Relaxed surfaces of MnWO4 (P2/c)

Miller indices refer to the conventional cell with roughly a = 4.8 Å, b = 5.8 Å, c = 5.0 Å, beta = 91.1°. A slab's termination, or an adsorbate's site, needn't be the most stable one. Unless it was free, the lattice is the bulk crystal's, which may come from another functional.

A (010) slab with O added as an adsorbate (8 Mn, 33 O and 8 W atoms), relaxed in r2SCAN+U with the first 16 atoms held:
49
Lattice="4.9997 0 0 0.186 9.6459 0 0 0 24.8254" pbc="T T F"
O 2.895 1.142 6.116
O 4.688 3.688 6.116
O 2.988 5.965 6.116
O 4.78 8.51 6.116
Mn 1.291 2.415 6.598
Mn 1.384 7.237 6.597
W 3.744 0.003 7.186
W 3.837 4.826 7.186
O 0.266 1.046 7.691
O 2.317 3.783 7.69
O 0.359 5.869 7.691
O 2.409 8.606 7.691
O 2.784 1.018 8.866
O 4.798 3.811 8.865
O 2.877 5.842 8.865
O 4.891 8.633 8.866
W 1.241 0.003 9.33
W 1.341 4.817 9.335
Mn 3.794 2.409 10.104
Mn 3.878 7.238 10.075
O 0.537 1.215 10.447
O 2.112 8.429 10.446
O 2.061 3.621 10.45
O 0.637 6.027 10.457
O 4.565 8.453 11.756
O 3.029 1.232 11.895
O 4.614 3.595 11.892
O 3.206 6.031 11.955
Mn 1.33 7.263 12.23
Mn 1.293 2.355 12.271
W 3.96 4.827 13.017
W 3.903 9.611 12.968
O 0.262 0.913 13.483
O 2.436 3.763 13.459
O 0.576 5.692 13.478
O 2.346 8.632 13.453
O 4.997 8.272 14.264
O 2.879 0.862 14.738
O 4.976 3.647 14.68
O 3.107 5.79 14.75
W 1.554 4.681 15.134
W 1.313 9.302 15.226
Mn 3.952 2.206 15.456
Mn 4.176 7.227 15.802
O 0.481 1.228 15.989
O 2.567 8.311 16.041
O 2.472 3.456 16.072
O 0.67 5.786 16.198
O 0.174 8.489 16.588

A (010) slab with O added as an adsorbate (8 Mn, 33 O and 8 W atoms, net moment 2 μB), relaxed in r2SCAN+U with the first 16 atoms held:
49
Lattice="4.9997 0 0 0.186 9.6459 0 0 0 24.8254" pbc="T T F"
O 2.895 1.142 6.116
O 4.688 3.688 6.116
O 2.988 5.965 6.116
O 4.78 8.51 6.116
Mn 1.291 2.415 6.598
Mn 1.384 7.237 6.597
W 3.744 0.003 7.186
W 3.837 4.826 7.186
O 0.266 1.046 7.691
O 2.317 3.783 7.69
O 0.359 5.869 7.691
O 2.409 8.606 7.691
O 2.784 1.018 8.866
O 4.798 3.811 8.865
O 2.877 5.842 8.865
O 4.891 8.633 8.866
W 1.241 0.009 9.329
W 1.34 4.817 9.33
Mn 3.789 2.408 10.12
Mn 3.883 7.237 10.08
O 0.628 6.031 10.438
O 2.137 8.434 10.429
O 0.539 1.212 10.453
O 2.048 3.618 10.455
O 4.618 8.433 11.847
O 3.035 1.222 11.905
O 4.557 3.619 11.902
O 3.15 6.035 11.902
Mn 1.378 7.235 12.175
Mn 1.295 2.408 12.276
W 3.891 4.853 13.016
W 3.898 9.605 12.994
O 0.449 5.823 13.431
O 2.337 8.624 13.392
O 0.266 0.978 13.474
O 2.335 3.841 13.502
O 2.73 0.986 14.65
O 4.877 3.755 14.632
O 4.84 8.538 14.594
O 2.959 5.905 14.716
W 1.391 4.811 15.129
W 1.376 9.572 15.107
Mn 3.8 2.367 15.694
Mn 3.883 7.211 15.946
O 0.448 5.948 16.131
O 2.249 8.352 16.087
O 0.389 1.073 16.192
O 2.217 3.691 16.227
O 4.493 8.012 17.357

A (010) slab with O added as an adsorbate (8 Mn, 33 O and 8 W atoms), relaxed in r2SCAN+U with the first 16 atoms held:
49
Lattice="4.9997 0 0 0.186 9.6459 0 0 0 24.8254" pbc="T T F"
O 2.895 1.142 6.116
O 4.688 3.688 6.116
O 2.988 5.965 6.116
O 4.78 8.51 6.116
Mn 1.291 2.415 6.598
Mn 1.384 7.237 6.597
W 3.744 0.003 7.186
W 3.837 4.826 7.186
O 0.266 1.046 7.691
O 2.317 3.783 7.69
O 0.359 5.869 7.691
O 2.409 8.606 7.691
O 2.784 1.018 8.866
O 4.798 3.811 8.865
O 2.877 5.842 8.865
O 4.891 8.633 8.866
W 1.245 0.002 9.328
W 1.338 4.826 9.333
Mn 3.783 2.409 10.098
Mn 3.894 7.242 10.097
O 0.529 1.205 10.447
O 2.047 3.613 10.444
O 0.63 6.038 10.444
O 2.148 8.446 10.446
O 4.557 3.607 11.846
O 3.121 6.044 11.846
O 3.031 1.207 11.935
O 4.651 8.444 11.934
Mn 1.27 2.341 12.247
Mn 1.41 7.308 12.245
W 3.84 4.826 12.932
W 3.747 0.002 13.057
O 2.297 3.807 13.415
O 0.381 5.844 13.415
O 0.262 1.009 13.519
O 2.414 8.645 13.512
O 4.788 3.811 14.589
O 2.89 5.841 14.587
O 2.748 1.03 14.773
O 4.935 8.616 14.779
W 1.34 4.823 15.066
W 1.25 0 15.406
Mn 3.72 2.493 15.582
Mn 3.961 7.153 15.58
O 0.148 1.502 15.991
O 2.54 8.147 15.992
O 2.187 3.683 16.132
O 0.496 5.968 16.131
O 1.258 0.019 17.153

A (010) slab with O added as an adsorbate (8 Mn, 33 O and 8 W atoms), relaxed in r2SCAN+U with the first 16 atoms held:
49
Lattice="4.9997 0 0 0.186 9.6459 0 0 0 24.8254" pbc="T T F"
O 2.895 1.142 6.116
O 4.688 3.688 6.116
O 2.988 5.965 6.116
O 4.78 8.51 6.116
Mn 1.291 2.415 6.598
Mn 1.384 7.237 6.597
W 3.744 0.003 7.186
W 3.837 4.826 7.186
O 0.266 1.046 7.691
O 2.317 3.783 7.69
O 0.359 5.869 7.691
O 2.409 8.606 7.691
O 2.784 1.018 8.866
O 4.798 3.811 8.865
O 2.877 5.842 8.865
O 4.891 8.633 8.866
W 1.245 0.003 9.328
W 1.338 4.825 9.332
Mn 3.787 2.409 10.1
Mn 3.889 7.241 10.092
O 0.533 1.206 10.447
O 2.049 3.613 10.439
O 0.632 6.039 10.445
O 2.14 8.444 10.447
O 4.565 3.618 11.85
O 3.126 6.052 11.849
O 3.044 1.212 11.918
O 4.63 8.435 11.918
Mn 1.275 2.354 12.232
Mn 1.399 7.289 12.238
W 3.836 4.829 12.941
W 3.924 9.639 13.042
O 2.306 3.8 13.397
O 0.39 5.841 13.437
O 0.264 1.011 13.502
O 2.369 8.676 13.496
O 4.781 3.818 14.602
O 2.88 5.851 14.585
O 2.727 1.052 14.729
O 4.893 8.631 14.716
W 1.352 4.837 15.076
W 1.207 0.006 15.303
Mn 3.716 2.484 15.538
Mn 3.962 7.155 15.707
O 0.126 1.492 15.983
O 2.407 8.216 15.992
O 2.218 3.652 16.096
O 0.534 5.919 16.206
O 1.215 0.008 17.108

A (010) slab with O added as an adsorbate (8 Mn, 33 O and 8 W atoms, net moment 2 μB), relaxed in r2SCAN+U with the first 16 atoms held:
49
Lattice="4.9997 0 0 0.186 9.6459 0 0 0 24.8254" pbc="T T F"
O 2.895 1.142 6.116
O 4.688 3.688 6.116
O 2.988 5.965 6.116
O 4.78 8.51 6.116
Mn 1.291 2.415 6.598
Mn 1.384 7.237 6.597
W 3.744 0.003 7.186
W 3.837 4.826 7.186
O 0.266 1.046 7.691
O 2.317 3.783 7.69
O 0.359 5.869 7.691
O 2.409 8.606 7.691
O 2.784 1.018 8.866
O 4.798 3.811 8.865
O 2.877 5.842 8.865
O 4.891 8.633 8.866
W 1.333 4.837 9.329
W 1.435 9.638 9.329
Mn 3.791 2.414 10.076
Mn 3.884 7.238 10.126
O 0.537 1.214 10.43
O 2.046 3.615 10.429
O 0.629 6.034 10.456
O 2.14 8.441 10.457
O 3.07 1.22 11.889
O 4.515 3.61 11.876
O 3.114 6.042 11.903
O 4.654 8.438 11.902
Mn 1.291 2.411 12.15
Mn 1.383 7.24 12.29
W 3.817 0.045 13.012
W 3.769 4.781 13.002
O 0.383 1.007 13.392
O 2.202 3.822 13.38
O 0.326 5.796 13.491
O 2.446 8.673 13.496
O 2.792 5.851 14.642
O 4.985 8.608 14.633
O 2.907 1.1 14.693
O 4.676 3.719 14.669
W 1.328 0.021 15.111
W 1.261 4.798 15.103
Mn 3.889 7.234 15.699
Mn 3.809 2.433 15.97
O 2.144 3.578 16.036
O 0.417 1.213 16.054
O 0.449 5.906 16.224
O 2.32 8.552 16.231
O 3.904 2.58 17.583

A (010) slab with O added as an adsorbate (8 Mn, 33 O and 8 W atoms, net moment 2 μB), relaxed in r2SCAN+U with the first 16 atoms held:
49
Lattice="4.9997 0 0 0.186 9.6459 0 0 0 24.8254" pbc="T T F"
O 2.895 1.142 6.116
O 4.688 3.688 6.116
O 2.988 5.965 6.116
O 4.78 8.51 6.116
Mn 1.291 2.415 6.598
Mn 1.384 7.237 6.597
W 3.744 0.003 7.186
W 3.837 4.826 7.186
O 0.266 1.046 7.691
O 2.317 3.783 7.69
O 0.359 5.869 7.691
O 2.409 8.606 7.691
O 2.784 1.018 8.866
O 4.798 3.811 8.865
O 2.877 5.842 8.865
O 4.891 8.633 8.866
W 1.242 0.012 9.33
W 1.341 4.819 9.329
Mn 3.791 2.418 10.115
Mn 3.885 7.236 10.077
O 0.632 6.04 10.431
O 2.139 8.441 10.438
O 0.535 1.209 10.457
O 2.042 3.614 10.453
O 3.15 6.04 11.843
O 3.024 1.206 11.9
O 4.543 3.602 11.897
O 4.618 8.436 11.899
Mn 1.394 7.242 12.176
Mn 1.287 2.422 12.275
W 3.872 4.868 12.988
W 3.88 9.621 13.013
O 0.435 5.845 13.384
O 2.325 8.645 13.433
O 0.251 0.982 13.501
O 2.32 3.843 13.473
O 2.714 1.064 14.634
O 4.855 3.837 14.637
O 2.934 5.925 14.59
O 4.817 8.563 14.711
W 1.198 0.007 15.129
W 1.397 4.891 15.098
Mn 3.786 2.458 15.692
Mn 3.897 7.26 15.944
O 0.529 6.115 16.074
O 2.325 8.514 16.132
O 0.373 1.129 16.224
O 2.192 3.747 16.192
O 3.335 6.474 17.38

A (010) slab with O added as an adsorbate (8 Mn, 33 O and 8 W atoms, net moment 2 μB), relaxed in r2SCAN+U with the first 16 atoms held:
49
Lattice="4.9997 0 0 0.186 9.6459 0 0 0 24.8254" pbc="T T F"
O 2.895 1.142 6.116
O 4.688 3.688 6.116
O 2.988 5.965 6.116
O 4.78 8.51 6.116
Mn 1.291 2.415 6.598
Mn 1.384 7.237 6.597
W 3.744 0.003 7.186
W 3.837 4.826 7.186
O 0.266 1.046 7.691
O 2.317 3.783 7.69
O 0.359 5.869 7.691
O 2.409 8.606 7.691
O 2.784 1.018 8.866
O 4.798 3.811 8.865
O 2.877 5.842 8.865
O 4.891 8.633 8.866
W 1.334 4.837 9.329
W 1.435 9.638 9.329
Mn 3.791 2.414 10.076
Mn 3.884 7.238 10.127
O 0.536 1.214 10.43
O 2.046 3.615 10.429
O 0.63 6.034 10.456
O 2.139 8.441 10.457
O 3.069 1.22 11.884
O 4.515 3.61 11.877
O 3.115 6.041 11.902
O 4.654 8.437 11.903
Mn 1.291 2.414 12.15
Mn 1.385 7.239 12.289
W 3.816 0.047 13.009
W 3.77 4.783 13.004
O 0.383 1.006 13.387
O 2.202 3.824 13.381
O 0.328 5.8 13.49
O 2.444 8.675 13.494
O 2.792 5.858 14.638
O 4.982 8.612 14.637
O 2.907 1.103 14.685
O 4.679 3.723 14.672
W 1.327 0.023 15.107
W 1.261 4.802 15.103
Mn 3.887 7.236 15.702
O 0.422 1.224 16.045
Mn 3.799 2.422 15.971
O 2.154 3.59 16.037
O 0.451 5.912 16.224
O 2.321 8.556 16.228
O 3.837 2.481 17.592

A (010) slab (8 Mn, 32 O and 8 W atoms), relaxed in r2SCAN+U with the first 16 atoms held:
48
Lattice="4.9997 0 0 0.186 9.6459 0 0 0 24.8254" pbc="T T F"
O 2.895 1.142 6.116
O 4.688 3.688 6.116
O 2.988 5.965 6.116
O 4.78 8.51 6.116
Mn 1.291 2.415 6.598
Mn 1.384 7.237 6.597
W 3.744 0.003 7.186
W 3.837 4.826 7.186
O 0.266 1.046 7.691
O 2.317 3.783 7.69
O 0.359 5.869 7.691
O 2.409 8.606 7.691
O 2.784 1.018 8.866
O 4.798 3.811 8.865
O 2.877 5.842 8.865
O 4.891 8.633 8.866
W 1.244 0.003 9.331
W 1.338 4.826 9.331
Mn 3.791 2.415 10.093
Mn 3.884 7.237 10.094
O 0.536 1.212 10.445
O 2.046 3.617 10.445
O 0.63 6.035 10.445
O 2.138 8.44 10.446
O 3.036 1.212 11.877
O 4.545 3.616 11.878
O 3.129 6.035 11.878
O 4.639 8.439 11.877
Mn 1.291 2.415 12.23
Mn 1.384 7.237 12.231
W 3.744 0.003 12.992
W 3.837 4.826 12.992
O 0.284 1.018 13.459
O 2.298 3.81 13.459
O 0.377 5.841 13.459
O 2.392 8.633 13.459
O 2.766 1.045 14.63
O 4.816 3.783 14.631
O 2.859 5.868 14.63
O 4.91 8.605 14.63
W 1.245 0.002 15.137
W 1.338 4.826 15.137
Mn 3.791 2.414 15.722
Mn 3.884 7.237 15.722
O 0.396 1.142 16.207
O 2.187 3.686 16.208
O 0.489 5.966 16.207
O 2.279 8.508 16.207
